Computed properties of LiCd2GaSeS3 (Cm)

LiCd2GaSeS3 was derived from LiCd2GaS4 (I-42m; itself a constructed crystal) by replacing 25% of the S by Se in an ordered pattern.

We optimised the atoms and lattice with plane-wave PBEsol in GPAW, keeping the symmetry. We then ran the hybrid HSE06 (VASP) on the result. For comparison we relaxed it with the machine-learned potential MACE-MPA-0.

Computing times, on virtual CPUs of a shared Intel Xeon server
Method | k-points | One run
PBEsol (GPAW) | 6×6×6 | 4.1 min on 2 CPUs
r2SCAN-L (VASP) | 6×6×6 | not given
HSE06 (VASP) | 3×3×3 | not given
MACE-MPA-0 | n/a | under 1 s on 1 CPU
One run is the wall time to compute the 8-atom cell from scratch, at fixed geometry with those k-points, plus any analysis of its bands, orbitals and charges, which differs between methods.

The formation energy's elemental references include the S8 molecule.

Property | Method and value
Band gap (eV) | PBEsol gives 1.73, HSE06 gives 2.90
Formation energy (eV/atom) | PBEsol gives −0.806, MACE-MPA-0 gives −0.821
Volume per atom (Å³) | PBEsol gives 23.14, MACE-MPA-0 gives 24.31
Bulk modulus (GPa) | PBEsol gives 51, MACE-MPA-0 gives 42
Harmonic-mean electron mass (m_e) | PBEsol gives 0.185
Harmonic-mean hole mass (m_e) | PBEsol gives 0.45

In PBEsol the gap is direct; the valence edge is mainly S p and Se p; the conduction edge is mainly S s and Cd s.

At 0 K, PBEsol finds no imaginary vibration at the zone centre.

The crystal is monoclinic (Cm). Its primitive cell in JSON:
{"lattice_angstrom": [[-2.9074, 2.9074, 5.5402], [2.8757, -2.8757, 5.5072], [2.913, 2.8813, -5.5237]], "species": ["Li", "Se", "S", "S", "S", "Ga", "Cd", "Cd"], "fractional": [[0.9942, 0.0197, 0.0], [0.1427, 0.6309, 0.0], [0.3803, 0.3741, 0.5262], [0.6254, 0.1434, 0.0], [0.8541, 0.8479, 0.4738], [0.5069, 0.4946, 0.0], [0.2543, 0.7508, 0.5122], [0.7421, 0.2386, 0.4878]]}